Relaxed surfaces of MnFe2B (Pnma)

Miller indices refer to the conventional cell with roughly a = 5.3 Å, b = 6.5 Å, c = 4.3 Å. A slab's termination, or an adsorbate's site, needn't be the most stable one. Unless it was free, the lattice is the bulk crystal's, which may come from another functional.

A (110) slab (12 B, 24 Fe and 12 Mn atoms, net moment 43.8 μB), relaxed in PBEsol:
48
Lattice="4.3333 0 0 0 8.3082 0 0 0 25.4163" pbc="T T F"
Fe 0.589 0.017 7.178
B 1.734 1.681 7.239
Mn 3.806 2.178 7.633
Mn 1.689 6.154 7.589
Fe 1.613 3.641 7.695
Fe 3.712 4.623 7.795
B 3.928 6.61 7.943
Fe 2.76 0.008 8.087
Fe 1.508 1.697 9.235
B 0.36 3.35 9.218
Mn 0.504 7.799 9.549
Fe 0.649 5.36 9.605
Mn 2.733 3.797 9.746
Fe 2.835 6.288 9.708
B 2.512 8.265 10.094
Fe 3.679 1.635 10.178
Fe 0.646 3.339 11.216
B 1.842 4.999 11.218
Mn 1.639 1.137 11.633
Fe 1.529 6.968 11.605
Fe 3.694 7.926 11.747
Mn 3.817 5.442 11.767
B 3.977 1.585 12.162
Fe 2.81 3.262 12.185
Fe 1.523 4.978 13.231
B 0.356 6.655 13.254
Mn 0.516 2.798 13.649
Fe 0.64 0.314 13.669
Fe 2.804 1.272 13.811
Mn 2.694 7.104 13.783
B 2.491 3.241 14.198
Fe 3.687 4.901 14.2
Fe 0.655 6.605 15.238
B 1.822 8.284 15.323
Fe 1.498 1.952 15.708
Mn 1.601 4.443 15.671
Fe 3.684 2.88 15.812
Mn 3.829 0.442 15.867
B 3.973 4.89 16.198
Fe 2.825 6.544 16.181
Fe 1.573 8.233 17.33
B 0.406 1.63 17.474
Fe 0.621 3.617 17.622
Fe 2.721 4.599 17.721
Mn 2.644 2.087 17.827
Mn 0.527 6.062 17.783
B 2.599 6.56 18.178
Fe 3.744 8.223 18.238

A (010) slab (8 B, 16 Fe and 8 Mn atoms, net moment 34.7 μB), relaxed in PBEsol with the first 10 atoms held:
32
Lattice="4.3333 0 0 0 5.2438 0 0 0 25.8892" pbc="T T F"
Fe 1.529 0.957 11.026
Fe 0.638 3.579 11.026
Mn 3.811 0.104 12.305
B 0.349 2.028 12.305
Mn 2.689 2.725 12.305
B 1.818 4.65 12.305
Fe 1.529 0.957 13.584
Fe 0.638 3.579 13.584
Fe 3.696 1.665 14.248
Fe 2.804 4.287 14.248
Fe 1.552 0.976 7.093
Fe 0.615 3.598 7.093
Fe 3.728 1.675 7.797
Fe 2.772 4.297 7.797
B 2.536 0.6 9.082
Mn 1.629 2.502 9.076
B 3.964 3.222 9.082
Mn 0.538 5.124 9.076
Fe 3.697 1.668 10.368
Fe 2.803 4.29 10.368
B 2.508 0.596 15.531
Mn 1.641 2.537 15.543
B 3.992 3.218 15.531
Mn 0.526 5.159 15.543
Fe 3.699 1.657 16.776
Fe 2.801 4.279 16.776
Fe 1.527 0.959 17.509
Fe 0.639 3.581 17.509
B 0.305 2.032 18.648
B 1.862 4.654 18.648
Mn 3.821 0.123 18.753
Mn 2.679 2.745 18.753

A (101) slab (16 B, 32 Fe and 16 Mn atoms, net moment 73 μB), relaxed in PBEsol:
64
Lattice="6.4442 0 0 0 6.8026 0 0 0 26.9686" pbc="T T F"
Mn 4.833 3.273 7.132
Mn 1.611 6.387 7.314
Fe 3.609 1.082 7.408
Fe 6.057 1.082 7.408
B 1.611 4.404 7.883
B 1.611 1.447 8.226
Fe 3.535 5.27 8.303
Fe 6.132 5.27 8.303
B 4.833 0.046 8.643
Fe 0.37 2.991 8.594
Fe 2.852 2.991 8.594
B 4.833 3.92 9.123
Fe 0.339 0.421 9.55
Fe 2.883 0.421 9.55
Mn 4.833 1.892 9.694
Mn 1.611 5.138 9.837
Mn 4.833 5.906 10.477
Mn 1.611 2.372 10.59
Fe 3.553 3.833 10.719
Fe 6.113 3.833 10.719
B 1.611 0.34 11.156
Fe 3.547 1.243 11.705
Fe 6.12 1.243 11.705
B 1.611 4.173 11.707
B 4.833 2.817 11.925
Fe 0.333 5.758 11.931
Fe 2.89 5.758 11.931
B 4.833 6.667 12.45
Fe 0.331 3.17 12.922
Fe 2.891 3.17 12.922
Mn 4.833 4.628 13.013
Mn 1.611 1.062 13.146
Mn 4.833 1.895 13.822
Mn 1.611 5.131 13.955
Fe 3.553 6.589 14.047
Fe 6.113 6.589 14.047
B 1.611 3.093 14.518
B 1.611 0.14 15.043
Fe 3.555 4.001 15.038
Fe 6.112 4.001 15.038
Fe 0.325 1.714 15.263
Fe 2.898 1.714 15.263
B 4.833 5.586 15.262
B 4.833 2.617 15.812
Fe 0.331 5.927 16.25
Fe 2.891 5.927 16.25
Mn 4.833 0.585 16.379
Mn 1.611 3.853 16.492
Mn 4.833 4.622 17.131
Mn 1.611 1.065 17.275
Fe 3.561 2.536 17.419
Fe 6.106 2.536 17.419
B 1.611 5.839 17.846
B 1.611 2.911 18.325
Fe 3.592 6.769 18.374
Fe 6.074 6.769 18.374
B 4.833 1.51 18.743
Fe 0.313 4.49 18.666
Fe 2.91 4.49 18.666
B 4.833 5.356 19.085
Fe 0.387 1.875 19.561
Fe 2.835 1.875 19.561
Mn 4.833 3.373 19.654
Mn 1.611 6.486 19.836

A (011) slab (12 B, 24 Fe and 12 Mn atoms, net moment 56.2 μB), relaxed in PBEsol:
48
Lattice="5.2438 0 0 0 7.7657 0 0 0 24.1362" pbc="T T F"
Mn 2.521 2.958 7.195
Mn 0.101 6.841 7.195
Fe 4.407 1.327 7.43
Fe 3.459 5.21 7.43
B 0.579 2.642 7.885
B 2.043 6.525 7.885
Fe 1.609 0.853 8.094
Fe 1.012 4.735 8.094
Fe 4.299 3.498 8.808
Fe 3.567 7.381 8.808
B 3.215 1.748 9.046
B 4.651 5.63 9.046
Fe 1.674 2.975 9.585
Fe 0.948 6.858 9.585
Mn 5.147 1.304 9.82
Mn 2.718 5.187 9.82
Mn 2.507 0.693 10.731
Mn 0.115 4.576 10.731
Fe 3.587 2.841 10.981
Fe 4.279 6.724 10.981
B 0.594 0.189 11.458
B 2.028 4.072 11.458
Fe 0.959 2.356 11.732
Fe 1.663 6.239 11.732
Fe 4.285 1.085 12.404
Fe 3.581 4.968 12.404
B 4.65 3.252 12.678
B 3.216 7.135 12.678
Fe 1.657 0.6 13.155
Fe 0.965 4.483 13.155
Mn 2.737 2.748 13.405
Mn 5.129 6.631 13.405
Mn 0.096 2.137 14.317
Mn 2.526 6.02 14.317
Fe 3.57 0.466 14.551
Fe 4.296 4.349 14.551
B 2.029 1.694 15.09
B 0.593 5.577 15.09
Fe 1.677 3.826 15.328
Fe 0.945 7.709 15.328
Fe 3.634 2.589 16.042
Fe 4.231 6.472 16.042
B 4.665 0.799 16.251
B 3.201 4.682 16.251
Fe 0.837 2.114 16.707
Fe 1.785 5.997 16.707
Mn 2.723 0.483 16.941
Mn 5.143 4.366 16.941

A (111) slab (16 B, 32 Fe and 16 Mn atoms, net moment 71.3 μB), relaxed in PBEsol:
64
Lattice="6.8026 0 0 2.7604 7.2585 0 0 0 26.0468" pbc="T T F"
Fe 1.613 0.886 7.322
Fe 5.761 3.532 7.499
Mn 4.32 5.667 7.538
B 6.722 1.885 7.995
Fe 9.164 7.06 7.953
Fe 1.546 3.147 8.349
Mn 7.196 5.357 8.266
B 3.034 1.809 8.393
B 2.447 5.079 8.582
Fe 3.86 3.623 8.887
Mn 4.949 1.418 9.001
Fe 5.757 7.119 9.123
B 5.39 4.929 9.212
Mn 0.856 1.062 9.665
Fe 6.408 3.214 9.73
Fe 3.788 5.907 10
Fe 8.341 6.599 10.104
Fe 2.943 2.064 10.43
Mn 1.751 4.242 10.469
B 3.983 0.377 10.865
Fe 6.394 5.477 10.871
Mn 4.428 3.863 11.213
Fe 5.552 1.628 11.302
B 0.135 0.145 11.39
B 6.456 3.616 11.723
Fe 1.034 2.13 11.814
Mn 4.94 7.164 11.843
B 2.62 3.358 12.176
Fe 2.989 5.539 12.199
Mn 7.674 6.78 12.566
Fe 3.631 1.657 12.666
Fe 7.856 4.395 12.973
Fe 5.553 5.083 13.073
Fe 0.215 0.562 13.38
Mn 5.734 2.698 13.481
Fe 3.617 3.939 13.848
B 3.986 6.119 13.871
Fe 2.812 0.089 14.233
Mn 1.666 2.314 14.203
B 6.953 5.862 14.324
Fe 5.096 0.591 14.745
B 3.71 2.074 14.657
Mn 2.178 5.615 14.833
B 6.665 1.843 15.181
Fe 7.014 4.001 15.176
Fe 0.902 0.155 15.617
Mn 4.855 5.236 15.578
Fe 5.068 2.879 15.943
Fe 2.818 3.571 16.046
Fe 7.001 6.264 16.317
Mn 2.989 1.157 16.382
B 8.019 4.549 16.834
Fe 7.651 2.358 16.924
Mn 5.7 0.802 17.045
Fe 2.746 5.854 17.16
B 4.159 4.399 17.465
B 0.812 0.41 17.654
Fe 5.06 6.331 17.698
Mn 6.212 4.12 17.781
B 3.926 0.334 18.051
Fe 4.245 2.418 18.094
Mn 2.286 3.811 18.508
Fe 7.648 5.946 18.548
Fe 2.233 1.333 18.724

A (001) slab (12 B, 24 Fe and 12 Mn atoms, net moment 53.7 μB), relaxed in PBEsol:
48
Lattice="5.2438 0 0 0 6.4442 0 0 0 26.3887" pbc="T T F"
Fe 1.668 3.63 7.206
Fe 1.668 6.036 7.206
Mn 0.028 1.611 7.301
B 3.274 4.833 7.506
B 2.066 1.611 7.963
Fe 3.594 0.299 8.37
Fe 3.594 2.923 8.37
Mn 5.123 4.833 8.359
Fe 0.964 0.349 9.28
Fe 0.964 2.873 9.28
Mn 2.518 4.833 9.492
B 4.633 1.611 9.596
B 0.583 4.833 10.325
Mn 2.712 1.611 10.434
Fe 4.296 3.535 10.595
Fe 4.296 6.131 10.595
Fe 1.664 3.542 11.473
Fe 1.664 6.124 11.473
Mn 0.096 1.611 11.593
B 3.213 4.833 11.759
B 2.027 1.611 12.441
Mn 5.138 4.833 12.636
Fe 3.573 0.335 12.756
Fe 3.573 2.887 12.756
Fe 0.951 0.335 13.633
Fe 0.951 2.887 13.633
Mn 2.516 4.833 13.753
B 4.649 1.611 13.948
B 0.591 4.833 14.63
Mn 2.718 1.611 14.795
Fe 4.286 3.542 14.916
Fe 4.286 6.124 14.916
Fe 1.674 3.535 15.794
Fe 1.674 6.131 15.794
Mn 0.09 1.611 15.954
B 3.205 4.833 16.064
B 2.011 1.611 16.793
Mn 5.14 4.833 16.897
Fe 3.586 0.349 17.109
Fe 3.586 2.873 17.109
Fe 0.972 0.299 18.018
Fe 0.972 2.923 18.018
Mn 2.501 4.833 18.029
B 4.688 1.611 18.425
B 0.652 4.833 18.883
Mn 2.65 1.611 19.087
Fe 4.29 3.63 19.182
Fe 4.29 6.036 19.182

A (201) slab (20 B, 40 Fe and 20 Mn atoms, net moment 91.3 μB), relaxed in PBEsol:
80
Lattice="6.4442 0 0 0 10.1295 0 0 0 25.133" pbc="T T F"
Mn 4.833 7.985 7.122
B 4.833 1.812 7.34
B 1.611 9.375 7.51
Fe 3.53 0.203 7.553
Fe 6.136 0.203 7.553
Mn 4.833 3.878 7.81
Fe 3.562 6.004 8.04
Fe 6.104 6.004 8.04
Fe 0.305 2.417 8.072
Fe 2.917 2.417 8.072
Mn 1.611 4.6 8.577
Fe 0.377 8.236 8.555
Fe 2.845 8.236 8.555
B 1.611 6.66 8.731
B 4.833 9.291 8.752
Mn 1.611 0.584 9.026
Mn 4.833 1.453 9.383
B 4.833 5.467 9.544
B 1.611 2.804 9.625
Fe 3.543 3.887 9.861
Fe 6.123 3.887 9.861
Mn 4.833 7.546 9.959
Fe 0.346 6.119 10.313
Fe 2.876 6.119 10.313
Fe 3.552 9.708 10.303
Fe 6.114 9.708 10.303
Mn 1.611 8.305 10.684
Fe 0.327 1.804 10.835
Fe 2.896 1.804 10.835
B 4.833 2.816 11.01
B 1.611 0.241 11.114
Mn 1.611 4.189 11.27
Mn 4.833 5.218 11.623
B 4.833 9.153 11.778
B 1.611 6.555 11.865
Fe 3.547 7.592 12.078
Fe 6.119 7.592 12.078
Mn 4.833 1.092 12.214
Fe 3.561 3.304 12.538
Fe 6.106 3.304 12.538
Fe 0.338 9.804 12.595
Fe 2.884 9.804 12.595
Mn 1.611 1.886 12.919
Fe 0.325 5.517 13.055
Fe 2.897 5.517 13.055
B 4.833 6.553 13.268
B 1.611 3.955 13.355
Mn 1.611 7.891 13.51
Mn 4.833 8.919 13.863
B 4.833 2.737 14.019
B 1.611 0.163 14.123
Fe 3.549 1.174 14.298
Fe 6.118 1.174 14.298
Mn 4.833 4.803 14.449
Fe 0.33 3.4 14.829
Fe 2.892 3.4 14.829
Fe 3.569 6.989 14.82
Fe 6.098 6.989 14.82
Mn 1.611 5.562 15.174
Fe 0.321 9.221 15.272
Fe 2.901 9.221 15.272
B 4.833 0.175 15.508
B 1.611 7.641 15.589
Mn 1.611 1.526 15.75
Mn 4.833 2.395 16.107
B 1.611 3.817 16.381
B 4.833 6.449 16.402
Fe 3.6 4.873 16.578
Fe 6.067 4.873 16.578
Mn 4.833 8.509 16.556
Fe 3.527 0.562 17.061
Fe 6.139 0.562 17.061
Fe 0.34 7.104 17.093
Fe 2.882 7.104 17.093
Mn 1.611 9.23 17.323
Fe 0.308 2.776 17.58
Fe 2.914 2.776 17.58
B 4.833 3.733 17.623
B 1.611 1.167 17.793
Mn 1.611 5.123 18.011

A (122) slab (28 B, 56 Fe and 28 Mn atoms, net moment 110 μB), relaxed in PBEsol:
112
Lattice="7.7657 0 0 -2.418 11.087 0 0 0 25.433" pbc="T T F"
Mn 1.277 7.379 7.144
B 2.591 0.985 7.313
Mn 0.57 9.981 7.274
Fe -0.383 3.488 7.438
Fe -0.964 6.047 7.358
Fe 2.96 5.359 7.487
Fe 4.737 0.664 7.638
B 1.744 3.815 7.645
Fe 3.485 2.735 7.675
Fe 0.849 0.04 7.806
Fe 2.798 9.13 7.824
B 4.018 10.69 7.841
B 5.58 2.532 7.931
Mn 4.462 7.356 8.049
Fe -1.012 8.318 8.004
Mn 5.116 4.564 8.16
Mn 1.309 2.192 8.747
Fe 6.839 1.248 8.831
Mn 0.66 5.064 8.842
B 0.193 7.096 8.974
Fe 4.986 9.496 9.075
Fe 3.002 0.488 9.205
B -0.658 9.938 9.208
Fe 2.331 6.827 9.298
Fe 1.102 8.89 9.397
Fe 2.851 4.134 9.469
B 4.046 5.786 9.477
Fe 6.212 6.182 9.587
Fe 6.735 3.474 9.678
B 3.235 8.635 9.714
Mn 4.568 2.391 9.769
Mn 2.786 10.697 9.761
Mn 0.688 0.098 10.545
B 0.219 2.148 10.578
Mn -1.108 8.399 10.559
Fe 4.457 7.345 10.674
Fe 4.967 4.571 10.811
Fe 0.591 6.633 10.904
Fe 2.357 1.903 10.966
Fe 1.084 3.923 11.044
B -0.628 5.024 10.956
B 4.071 0.804 11.08
Fe 6.255 1.237 11.176
Fe 0.425 10.26 11.157
B 3.241 3.675 11.417
Fe 4.319 9.607 11.37
Mn 2.773 5.735 11.47
Mn 2.149 8.502 11.522
Mn 6.65 3.438 12.24
Fe 4.489 2.363 12.325
Mn 6.026 6.219 12.295
B 5.528 8.279 12.333
Fe 2.561 10.745 12.476
B 7.14 0.09 12.614
Fe 0.595 1.708 12.555
Fe -0.065 8.025 12.712
Fe -1.33 10.06 12.721
B 1.649 6.908 12.82
Fe 0.428 5.29 12.878
Fe 3.81 7.34 12.957
Mn 2.763 0.779 13.138
Fe 4.3 4.635 13.108
B 0.843 9.806 13.1
Mn 2.139 3.559 13.194
Mn 4.222 9.582 13.912
Mn 6.016 1.263 13.963
B 5.548 3.323 14.016
Fe 2.052 8.478 14.063
Fe 2.534 5.761 14.257
Fe 5.946 7.825 14.276
Fe -0.061 3.074 14.389
B 4.718 6.194 14.353
Fe 0.432 0.364 14.529
B 1.651 1.974 14.477
Fe 6.432 5.095 14.467
Fe 3.822 2.427 14.622
Fe 1.914 10.74 14.759
B 0.804 4.85 14.855
Mn 0.336 6.9 14.888
Mn -0.287 9.685 14.874
Mn 4.221 4.607 15.665
Mn 3.585 7.388 15.672
B 3.136 9.45 15.719
Fe 2.577 0.816 15.846
Fe 2.054 3.524 15.755
B 4.743 1.212 15.956
Fe 5.938 2.864 15.964
Fe 5.269 9.195 16.036
Fe 6.458 0.17 16.135
Fe 5.787 6.51 16.228
B -0.737 8.146 16.225
Fe 1.385 8.589 16.358
B -1.588 10.989 16.459
Mn 0.364 1.934 16.591
Fe 1.95 5.749 16.602
Mn -0.286 4.806 16.686
Mn 3.673 2.434 17.273
Fe -0.383 9.767 17.429
Mn 1.909 10.729 17.384
B 3.208 4.465 17.502
Fe 0.174 6.958 17.627
B 2.353 7.395 17.592
Fe 3.573 8.954 17.609
B 7.045 3.183 17.788
Fe 5.304 4.263 17.758
Fe 4.052 6.334 17.795
Fe 5.829 1.638 17.946
Fe 1.406 3.51 17.995
Fe 1.987 0.951 18.075
B 6.198 6.013 18.12
Mn 5.801 8.104 18.159
Mn 5.094 10.705 18.289

A (121) slab (20 B, 40 Fe and 20 Mn atoms, net moment 75 μB), relaxed in PBEsol:
80
Lattice="6.8026 0 0 -1.2819 9.2822 0 0 0 25.7232" pbc="T T F"
Fe 5.803 1.336 7.275
B 5.419 8.908 7.341
B 1.652 8.555 7.601
Fe 1.766 6.511 7.661
Fe 1.535 0.64 7.937
Mn 4.396 3.408 7.954
Mn 3.672 8.066 7.984
Fe -0.155 5.061 8.166
Fe 4.345 5.808 8.4
Mn -0.354 7.572 8.4
Fe 3.869 0.934 8.539
Mn 0.379 2.769 8.635
B 2.478 2.417 8.678
Fe 2.313 4.471 8.76
Fe 6.412 0.304 9.297
B 5.342 2.041 9.368
B 2.737 6.513 9.444
Fe 1.699 8.272 9.585
B 5.676 6.162 9.838
Fe 5.707 4.102 10.065
Mn 0.905 5.804 10.208
Mn 1.768 1.067 10.263
Fe 3.721 2.762 10.334
Fe 4.281 7.576 10.276
Fe 1.51 3.428 10.693
Mn 3.611 5.15 10.768
Mn 4.425 0.47 10.867
Fe -0.23 7.905 10.864
Fe 6.447 2.063 11.072
B 6.443 0.03 11.295
Fe 2.363 7.178 11.563
B 1.344 8.95 11.62
B -0.058 4.16 11.78
Fe 5.722 5.91 11.862
B 2.902 3.756 12.144
Fe 2.978 1.722 12.325
Mn 4.939 3.346 12.526
Fe 1.523 5.199 12.546
Fe 1.055 0.396 12.691
Mn 4.454 7.896 12.652
Fe 5.551 1.005 13.032
Mn 0.87 2.787 13.071
Fe 3.801 5.485 13.177
Mn 0.385 7.337 13.197
Fe 2.346 8.961 13.399
B 2.422 6.927 13.579
Fe -0.398 4.773 13.861
B 5.382 6.524 13.943
B 3.98 1.733 14.103
Fe 2.961 3.505 14.16
B 0.163 1.371 14.428
Fe -1.123 8.62 14.651
Mn 2.181 0.931 14.857
Fe 5.554 2.778 14.859
Mn 1.713 5.533 14.955
Fe 3.814 7.255 15.03
Fe 1.043 3.107 15.447
Fe 1.603 7.921 15.389
Mn 4.838 0.334 15.46
Mn 4.419 4.88 15.515
Fe -0.383 6.581 15.658
B -0.352 4.521 15.885
Fe 3.625 2.411 16.139
B 2.587 4.17 16.279
Fe 0.194 1.097 16.426
B -0.018 8.642 16.355
Fe 3.011 6.213 16.963
B 2.847 8.266 17.045
Mn 4.945 7.915 17.089
Fe 2.737 0.467 17.184
Mn 5.678 3.111 17.323
Fe 0.979 4.875 17.323
Fe 5.479 5.622 17.557
Mn 1.652 2.617 17.739
Fe 5.071 0.761 17.786
Mn 0.928 7.275 17.769
B 3.672 2.128 18.122
Fe 3.559 4.173 18.063
Fe 0.803 0.066 18.449
B -0.095 1.775 18.382

A (301) slab (28 B, 56 Fe and 28 Mn atoms, net moment 129.1 μB), relaxed in PBEsol:
112
Lattice="6.4442 0 0 0 14.0177 0 0 0 24.7863" pbc="T T F"
B 4.833 2.538 7.183
Fe 3.574 6.796 7.2
Fe 6.092 6.796 7.2
Mn 4.833 4.654 7.311
Fe 0.223 9.143 7.361
Fe 3 9.143 7.361
Mn 1.611 11.583 7.421
B 4.833 10.195 7.504
Fe 3.536 0.966 7.635
Fe 6.13 0.966 7.635
Mn 4.833 12.477 7.651
B 1.611 13.973 7.731
Fe 0.31 3.233 7.798
Fe 2.912 3.233 7.798
B 1.611 7.676 7.791
Mn 1.611 5.515 7.903
B 4.833 6.52 8.767
Mn 4.833 8.628 8.879
Fe 3.541 10.842 8.895
Fe 6.126 10.842 8.895
B 4.833 0.127 8.993
Mn 1.611 1.555 9.033
Fe 0.355 13.14 9.022
Fe 2.867 13.14 9.022
B 1.611 3.9 9.249
Mn 4.833 2.524 9.254
Fe 3.541 4.998 9.318
Fe 6.126 4.998 9.318
Fe 0.352 7.281 9.415
Fe 2.87 7.281 9.415
Mn 1.611 9.487 9.366
B 1.611 11.602 9.579
B 4.833 10.556 10.417
Fe 3.558 0.833 10.476
Fe 6.108 0.833 10.476
Mn 4.833 12.66 10.512
Fe 0.33 3.107 10.621
Fe 2.893 3.107 10.621
B 4.833 4.14 10.635
Mn 1.611 5.514 10.658
Mn 4.833 6.582 10.85
B 1.611 7.996 10.858
Fe 3.55 9.047 10.921
Fe 6.116 9.047 10.921
Fe 0.337 11.325 11.13
Fe 2.885 11.325 11.13
Mn 1.611 13.539 11.094
B 1.611 1.621 11.161
B 4.833 0.527 12.032
Mn 4.833 2.642 12.113
Fe 3.559 4.867 12.066
Fe 6.107 4.867 12.066
Fe 0.33 7.132 12.183
Fe 2.892 7.132 12.183
B 4.833 8.172 12.221
Mn 1.611 9.562 12.273
Mn 4.833 10.627 12.513
B 1.611 12.017 12.565
Fe 3.552 13.057 12.603
Fe 6.114 13.057 12.603
Fe 0.337 1.304 12.72
Fe 2.885 1.304 12.72
Mn 1.611 3.529 12.674
B 1.611 5.645 12.755
B 4.833 4.55 13.626
Mn 4.833 6.649 13.692
Fe 3.559 8.864 13.656
Fe 6.107 8.864 13.656
Fe 0.328 11.142 13.866
Fe 2.894 11.142 13.866
B 4.833 12.193 13.929
Mn 1.611 13.606 13.936
Mn 4.833 0.657 14.128
B 1.611 2.031 14.151
Fe 3.552 3.064 14.166
Fe 6.115 3.064 14.166
Fe 0.336 5.338 14.311
Fe 2.886 5.338 14.311
Mn 1.611 7.529 14.275
B 1.611 9.633 14.369
B 4.833 8.587 15.207
Mn 4.833 10.702 15.42
Fe 3.574 12.908 15.371
Fe 6.092 12.908 15.371
Fe 0.319 1.173 15.468
Fe 2.903 1.173 15.468
B 4.833 2.271 15.537
Mn 1.611 3.647 15.532
Mn 4.833 4.616 15.754
B 1.611 6.044 15.794
Fe 3.577 7.049 15.764
Fe 6.09 7.049 15.764
Fe 0.319 9.347 15.891
Fe 2.903 9.347 15.891
Mn 1.611 11.561 15.907
B 1.611 13.669 16.019
Mn 4.833 0.656 16.884
Fe 3.532 2.938 16.989
Fe 6.134 2.938 16.989
B 4.833 12.512 16.995
B 4.833 6.216 17.056
Mn 1.611 7.712 17.135
Fe 0.314 5.205 17.151
Fe 2.908 5.205 17.151
B 1.611 9.994 17.283
Mn 4.833 8.606 17.365
Fe 3.445 11.045 17.426
Fe 6.222 11.045 17.426
Mn 1.611 1.517 17.475
B 1.611 3.633 17.604
Fe 0.352 13.392 17.586
Fe 2.87 13.392 17.586

A (210) slab (20 B, 40 Fe and 20 Mn atoms, net moment 90.7 μB), relaxed in PBEsol:
80
Lattice="4.3333 0 0 0 13.9144 0 0 0 26.0173" pbc="T T F"
Fe 2.64 1.805 7.211
Fe 3.86 8.762 7.211
Mn 0.427 3.332 7.498
Mn 1.739 10.29 7.498
Fe 1.561 5.55 7.728
Fe 0.605 12.507 7.728
B 2.533 3.675 8.007
B 3.967 10.632 8.007
B 1.776 0.203 8.209
B 0.391 7.16 8.209
Fe 3.718 5.29 8.591
Fe 2.782 12.247 8.591
Mn 3.882 0.513 8.787
Mn 2.618 7.47 8.787
Fe 1.581 1.998 9.224
Fe 0.586 8.955 9.224
Fe 3.687 2.911 9.6
Fe 2.813 9.868 9.6
Mn 1.66 4.425 9.849
Mn 0.507 11.382 9.849
Fe 0.617 6.642 10.156
Fe 1.55 13.599 10.156
B 3.988 4.699 10.505
B 2.512 11.656 10.505
B 0.336 1.244 10.638
B 1.831 8.201 10.638
Fe 2.798 6.28 11.049
Fe 3.702 13.237 11.049
Mn 2.714 1.513 11.308
Mn 3.786 8.47 11.308
Fe 0.646 3.019 11.594
Fe 1.521 9.976 11.594
Fe 2.803 3.9 11.988
Fe 3.697 10.858 11.988
Mn 0.52 5.389 12.306
Mn 1.646 12.346 12.306
Fe 0.642 0.655 12.561
Fe 1.525 7.612 12.561
B 2.51 5.663 12.949
B 3.99 12.62 12.949
B 1.823 2.242 13.069
B 0.344 9.199 13.069
Fe 2.808 0.293 13.457
Fe 3.692 7.25 13.457
Mn 3.813 2.516 13.711
Mn 2.687 9.473 13.711
Fe 1.53 4.004 14.029
Fe 0.637 10.962 14.029
Fe 3.688 4.886 14.423
Fe 2.812 11.843 14.423
Mn 1.62 6.392 14.709
Mn 0.547 13.349 14.709
Fe 1.535 1.625 14.969
Fe 0.632 8.582 14.969
B 3.998 6.661 15.379
B 2.502 13.618 15.379
B 0.346 3.206 15.512
B 1.821 10.163 15.512
Fe 3.717 1.263 15.862
Fe 2.783 8.22 15.862
Mn 2.673 3.48 16.168
Mn 3.827 10.437 16.168
Fe 0.646 4.994 16.417
Fe 1.521 11.951 16.417
Fe 2.753 5.907 16.793
Fe 3.747 12.864 16.793
Mn 1.716 0.435 17.23
Mn 0.451 7.392 17.23
Fe 0.615 2.615 17.426
Fe 1.552 9.572 17.426
B 3.942 0.745 17.809
B 2.558 7.702 17.809
B 1.8 4.23 18.01
B 0.367 11.187 18.01
Fe 2.772 2.355 18.29
Fe 3.728 9.312 18.29
Mn 3.906 4.572 18.52
Mn 2.594 11.53 18.52
Fe 1.693 6.1 18.806
Fe 0.474 13.057 18.806

A (021) slab (20 B, 40 Fe and 20 Mn atoms, net moment 89.8 μB), relaxed in PBEsol:
80
Lattice="5.2438 0 0 0 10.7999 0 0 0 27.2076" pbc="T T F"
Fe 3.405 10.294 7.185
Mn 0.061 1.223 7.484
B 3.241 6.611 7.743
Fe 0.988 9.744 7.689
Fe 4.344 8.275 7.909
B 2.033 0.715 8.012
Mn 5.125 5.855 8.067
Fe 4.336 3.36 8.393
Fe 1.69 7.646 8.371
Mn 2.547 5.035 8.831
B 4.633 10.284 8.845
Fe 1.634 2.635 8.874
Fe 3.561 1.224 9.162
B 0.598 4.328 9.331
Mn 2.724 9.59 9.414
Fe 0.948 0.476 9.736
Fe 3.574 7.014 9.772
B 3.209 3.165 10.101
Mn 0.112 8.715 10.061
Fe 0.971 6.289 10.23
Fe 4.299 4.866 10.518
B 2.024 8.003 10.584
Mn 5.149 2.48 10.668
Fe 1.672 4.136 11.026
Fe 4.281 10.676 11.02
Mn 2.519 1.596 11.349
B 4.662 6.825 11.465
Fe 1.664 9.96 11.554
Fe 3.586 8.539 11.791
B 0.598 0.88 11.865
Mn 2.717 6.135 11.98
Fe 3.588 3.528 12.309
Fe 0.961 7.822 12.317
Mn 0.119 5.229 12.649
Fe 0.962 2.818 12.844
B 3.217 10.488 12.753
Fe 4.285 1.399 13.061
B 2.035 4.527 13.167
Mn 5.139 9.787 13.265
Fe 1.665 0.688 13.601
Fe 4.287 7.186 13.607
Mn 2.517 8.887 13.942
B 4.657 3.348 14.041
Fe 1.663 6.475 14.146
Fe 3.584 5.056 14.364
B 0.595 8.186 14.455
Mn 2.741 2.645 14.559
Fe 3.583 0.053 14.891
Fe 0.966 4.347 14.898
Mn 0.095 1.74 15.228
B 3.22 6.994 15.343
Fe 0.964 10.135 15.417
B 2.04 1.049 15.743
Fe 4.286 8.714 15.654
Mn 5.141 6.279 15.858
Fe 4.294 3.739 16.182
Fe 1.66 7.999 16.188
Mn 2.527 5.394 16.539
B 4.646 10.671 16.624
Fe 1.677 3.009 16.689
Fe 3.593 1.585 16.977
B 0.587 4.709 17.107
Mn 2.734 9.96 17.147
Fe 0.952 0.86 17.436
Fe 3.57 7.398 17.472
Mn 0.102 9.085 17.793
B 3.22 3.546 17.877
Fe 0.939 6.651 18.046
Fe 4.256 5.24 18.333
Mn 5.169 2.839 18.377
B 2.011 8.39 18.363
Fe 4.312 0.228 18.836
Fe 1.714 4.514 18.815
Mn 2.503 2.02 19.141
B 4.655 7.159 19.196
Fe 1.723 10.399 19.299
B 0.619 1.263 19.465
Fe 3.61 8.93 19.519
Mn 2.683 6.651 19.724
Fe 0.783 8.38 20.023
